Relaxed surfaces of Hf5RbN6 (R-3m)

Miller indices refer to the conventional cell with roughly a = 3.2 Å, c = 52.4 Å. A slab's termination, or an adsorbate's site, needn't be the most stable one. Unless it was free, the lattice is the bulk crystal's, which may come from another functional.

A (0001) slab (10 Hf, 12 N and 2 Rb atoms), relaxed in r2SCAN:
24
Lattice="3.2099 0 0 0 5.5596 0 0 0 33.33" pbc="T T F"
Rb 0 0.083 8.105
N 1.605 4.66 10.235
N 0 1.83 10.287
Hf 1.605 0.937 11.248
Hf 0 3.697 11.16
N 1.605 2.794 12.664
N 0 5.547 12.681
Hf 0 1.853 14.019
Hf 1.605 4.633 14.008
N 1.605 2.781 15.414
N 0 5.558 15.418
Hf 1.605 0.927 16.665
Hf 0 3.706 16.665
N 0 1.855 17.912
N 1.605 4.632 17.916
Hf 0 0 19.311
Hf 1.605 2.779 19.322
N 0 1.865 20.649
N 1.605 4.619 20.666
Hf 1.605 0.916 22.082
Hf 0 3.716 22.17
N 0 0.024 23.043
N 1.605 2.753 23.095
Rb 0 1.77 25.225

A (10-14) slab (20 Hf, 24 N and 4 Rb atoms), relaxed in r2SCAN:
48
Lattice="3.2099 0 0 0 17.8197 0 0 0 28.7835" pbc="T T F"
Hf 0 1.038 8.255
N 1.605 2.505 8.562
N 1.605 17.61 9.17
Hf 0 3.979 9.349
Rb 0 7.959 9.599
N 1.605 5.222 9.782
Hf 0 16.735 10.454
N 1.605 10.21 10.726
Hf 1.605 1.598 10.756
N 0 3.182 11.287
Hf 0 11.235 11.426
N 1.605 15.641 11.504
N 0 0.427 11.906
Hf 1.605 4.82 11.923
N 1.605 12.924 12.18
N 0 5.931 12.568
Hf 0 14.357 12.639
Rb 1.605 8.321 12.898
Hf 1.605 17.189 13.101
Hf 0 2.234 13.394
N 0 10.709 13.44
N 1.605 3.776 13.996
Hf 1.605 11.856 14.133
N 0 16.188 14.204
N 1.605 1.054 14.58
Hf 0 5.385 14.651
N 0 13.466 14.788
N 1.605 6.533 15.344
Hf 1.605 15.007 15.389
Hf 0 0.052 15.683
Rb 0 8.921 15.885
Hf 1.605 2.885 16.144
N 1.605 11.31 16.216
N 0 4.317 16.603
Hf 0 12.422 16.86
N 1.605 16.814 16.878
N 0 1.601 17.28
Hf 1.605 6.007 17.358
N 1.605 14.059 17.496
Hf 0 15.644 18.027
N 0 7.032 18.057
Hf 1.605 0.507 18.329
N 0 12.02 19.001
Rb 1.605 9.282 19.185
Hf 1.605 13.263 19.435
N 0 17.451 19.614
N 0 14.737 20.221
Hf 1.605 16.204 20.528

A (10-11) slab (20 Hf, 24 N and 4 Rb atoms), relaxed in r2SCAN with the first 19 atoms held:
48
Lattice="3.2099 0 0 -1.6049 17.4546 0 0 0 28.2099" pbc="T T F"
Hf 1.605 14.91 11.932
N 1.605 11.14 12.133
Hf 1.605 5.57 12.429
Hf 1.605 0.148 12.717
Hf 0 12.18 13.005
N 0 6.609 13.301
Hf 0 2.84 13.502
N 1.605 16.406 13.708
N 1.605 13.652 13.855
Rb 1.605 8.949 14.105
N 1.605 4.245 14.355
N 1.605 1.491 14.501
Hf 0 15.057 14.708
N 0 11.288 14.909
Hf 0 5.718 15.205
Hf 0 0.295 15.493
Hf 1.605 12.327 15.781
N 1.605 6.757 16.077
Hf 1.605 2.988 16.278
Rb 1.605 10.626 7.124
Hf 0 2.469 8.195
N 1.605 3.862 8.739
N 1.605 1.098 8.91
N 0 11.357 9.239
Hf 0 5.189 9.742
Hf 0 0.049 10.052
Hf 1.605 12.102 10.282
N 1.605 6.323 10.398
Hf 1.605 2.639 10.766
Rb 0 8.798 10.827
N 0 16.29 10.945
N 0 13.552 11.246
N 0 4.105 11.549
N 0 1.327 11.719
N 0 16.569 16.487
N 0 13.79 16.65
N 0 4.268 16.906
N 0 1.568 17.269
Hf 1.605 15.258 17.438
Rb 0 9.038 17.617
N 1.605 11.594 17.808
Hf 1.605 5.809 17.972
Hf 1.605 0.38 18.167
Hf 0 12.714 18.457
N 0 6.564 18.825
N 1.605 16.788 19.304
N 1.605 14.032 19.477
Hf 0 15.414 20.015

A (10-17) slab (20 Hf, 24 N and 4 Rb atoms), relaxed in r2SCAN with the first 22 atoms held:
48
Lattice="3.2099 0 0 -1.6049 18.5977 0 0 0 27.679" pbc="T T F"
Hf 0 1.834 11.804
Hf 1.605 14.824 11.913
Hf 0 17.628 11.858
N 1.605 3.431 12.198
Hf 0 5.089 12.57
N 1.605 6.342 13.093
N 1.605 0.845 13.161
Rb 0 8.814 13.161
N 1.605 11.287 13.23
N 1.605 16.783 13.162
Hf 0 12.539 13.752
N 1.605 14.198 14.124
Hf 1.605 2.804 14.409
Hf 0 0 14.464
Hf 0 15.794 14.519
N 0 4.4 14.804
Hf 1.605 6.059 15.175
N 0 7.311 15.698
N 0 1.815 15.766
Rb 1.605 9.784 15.766
N 0 12.256 15.835
N 0 17.752 15.767
N 0 17.781 8.265
Hf 1.605 16.881 9.227
Hf 1.605 0.965 9.314
N 0 2.45 9.449
Rb 1.605 7.983 9.916
Hf 1.605 3.964 10.136
N 0 5.257 10.421
N 0 15.925 10.558
N 1.605 18.502 10.551
N 0 10.38 10.658
Hf 1.605 11.512 11.175
N 0 13.329 11.66
Hf 1.605 13.445 16.345
N 0 15.131 16.74
Hf 0 3.89 16.923
Hf 1.605 1.032 17.086
Hf 1.605 16.788 17.055
N 1.605 5.244 17.32
Hf 0 7.129 17.763
N 1.605 8.244 18.272
N 0 0.141 18.381
N 1.605 13.323 18.513
Hf 0 14.618 18.775
Rb 0 10.683 19.02
N 1.605 16.159 19.391
Hf 0 17.644 19.455
